Relaxed surfaces of BaYHf2N4 (R-3m)

Miller indices refer to the conventional cell with roughly a = 3.4 Å, c = 34.9 Å. A slab's termination, or an adsorbate's site, needn't be the most stable one. Unless it was free, the lattice is the bulk crystal's, which may come from another functional.

A (0001) slab (2 Ba, 4 Hf, 8 N and 2 Y atoms), relaxed in r2SCAN:
16
Lattice="3.3299 0 0 0 5.7676 0 0 0 27.6745" pbc="T T F"
Ba 0 5.663 8.154
N 1.665 0.9 9.955
N 0 3.905 10.088
Hf 0 1.975 10.978
Hf 1.665 4.793 11.096
N 0 0.012 12.413
N 1.665 2.867 12.354
Y 1.665 0.961 13.837
Y 0 3.845 13.837
N 0 1.911 15.261
N 1.665 4.824 15.32
Hf 1.665 2.897 16.579
Hf 0 5.715 16.697
N 0 3.785 17.587
N 1.665 1.023 17.72
Ba 0 2.027 19.52
